Relaxed structures: Pnnm FeSe2(001) on P42/mnm SnO2(101)

1 cell of FeSe2(001) on 1 of SnO2(101), with [100] along [010]; the film is strained by −0.2% and −0.4% in the plane and +0.3% along its normal. The learned potential PET-MAD placed the film on the substrate, for up to three pairs of terminations. DFT then relaxed up to 6 Å on each side of the interface, with the rest of the substrate held and the rest of the film rigid, and the same atoms of each slab alone.

The interface (13 Fe, 28 O, 26 Se and 14 Sn atoms), relaxed in r2SCAN+rVV10:
81
Lattice="4.7519 0 0 0 5.7317 0 0 0 53.76" pbc="T T F"
O 0.876 0.989 6.594
O 1.494 3.851 6.593
Sn 2.195 2.227 7.466
Sn 0.182 5.092 7.467
O 3.286 0.513 8.165
O 3.84 3.379 8.167
O 1.455 2.027 9.348
O 0.92 4.892 9.349
Sn 2.407 0.357 10.073
Sn 4.72 3.222 10.074
O 3.825 1.568 10.895
O 3.3 4.433 10.893
O 1.452 0.232 11.922
O 0.923 3.098 11.922
Sn 0 1.436 12.734
Sn 2.376 4.302 12.734
O 3.3 2.64 13.546
O 3.828 5.506 13.546
O 0.923 1.306 14.579
O 1.452 4.172 14.579
Sn 2.376 2.51 15.391
Sn 0 5.376 15.391
O 3.3 0.848 16.203
O 3.828 3.714 16.203
O 1.452 2.38 17.236
O 0.923 5.246 17.236
Sn 2.376 0.718 18.048
Sn 0 3.584 18.048
O 3.828 1.922 18.86
O 3.3 4.788 18.86
O 1.458 0.589 19.887
O 0.936 3.439 19.886
Sn 4.731 1.747 20.675
Sn 2.379 4.693 20.723
O 3.33 3.017 21.456
O 3.808 0.156 21.63
O 0.871 1.695 22.494
O 1.395 4.472 22.536
Sn 2.381 2.775 23.188
Sn 0.141 0.093 23.596
O 3.634 4.091 24.213
O 3.161 1.26 24.261
Se 1.011 2.729 25.661
Fe 1.952 0.666 25.758
Se 2.927 4.389 25.87
Fe 4.377 3.567 27.446
Se 3.361 1.444 27.487
Se 0.639 5.694 27.498
Fe 2.011 0.698 29.28
Se 0.991 2.807 29.256
Se 3.028 4.312 29.265
Se 3.374 1.443 31.053
Fe 4.392 3.562 31.053
Se 0.652 5.681 31.054
Fe 2.012 0.696 32.845
Se 1 2.815 32.845
Se 3.03 4.309 32.844
Se 3.374 1.443 34.635
Fe 4.392 3.562 34.635
Se 0.652 5.681 34.636
Fe 2.012 0.696 36.427
Se 1 2.815 36.427
Se 3.03 4.309 36.426
Se 3.374 1.443 38.217
Fe 4.392 3.562 38.217
Se 0.652 5.681 38.218
Fe 2.012 0.696 40.009
Se 1 2.815 40.009
Se 3.03 4.309 40.008
Se 3.374 1.443 41.799
Fe 4.392 3.562 41.8
Se 0.652 5.681 41.8
Fe 2.014 0.694 43.58
Se 0.997 2.816 43.596
Se 3.03 4.305 43.595
Se 3.399 1.471 45.332
Se 0.628 5.646 45.329
Fe 4.393 3.559 45.394
Fe 2.011 0.692 46.897
Se 1.055 2.748 47.185
Se 2.975 4.372 47.19

The strained slab of Pnnm FeSe2(001) alone (13 Fe and 26 Se atoms), relaxed in r2SCAN+rVV10:
39
Lattice="4.7519 0 0 0 5.7317 0 0 0 34.56" pbc="T T F"
Se 1.055 2.765 6.472
Se 2.987 4.354 6.472
Fe 2.021 0.694 6.804
Fe 4.396 3.559 8.296
Se 3.385 1.469 8.381
Se 0.655 5.65 8.381
Fe 2.02 0.694 10.141
Se 1 2.816 10.107
Se 3.041 4.303 10.108
Se 3.38 1.441 11.906
Fe 4.398 3.559 11.906
Se 0.658 5.679 11.907
Fe 2.018 0.694 13.698
Se 1.006 2.813 13.698
Se 3.036 4.306 13.697
Se 3.38 1.441 15.488
Fe 4.398 3.559 15.489
Se 0.658 5.679 15.489
Fe 2.018 0.694 17.28
Se 1.006 2.813 17.28
Se 3.036 4.306 17.28
Se 3.38 1.441 19.071
Fe 4.398 3.559 19.071
Se 0.658 5.679 19.071
Fe 2.018 0.694 20.863
Se 1.006 2.813 20.863
Se 3.036 4.306 20.862
Se 3.38 1.441 22.653
Fe 4.398 3.559 22.653
Se 0.658 5.679 22.654
Fe 2.02 0.692 24.434
Se 1.003 2.813 24.449
Se 3.036 4.303 24.448
Se 3.405 1.469 26.185
Fe 4.399 3.557 26.248
Se 0.634 5.644 26.182
Fe 2.018 0.69 27.75
Se 1.061 2.746 28.038
Se 2.981 4.37 28.044
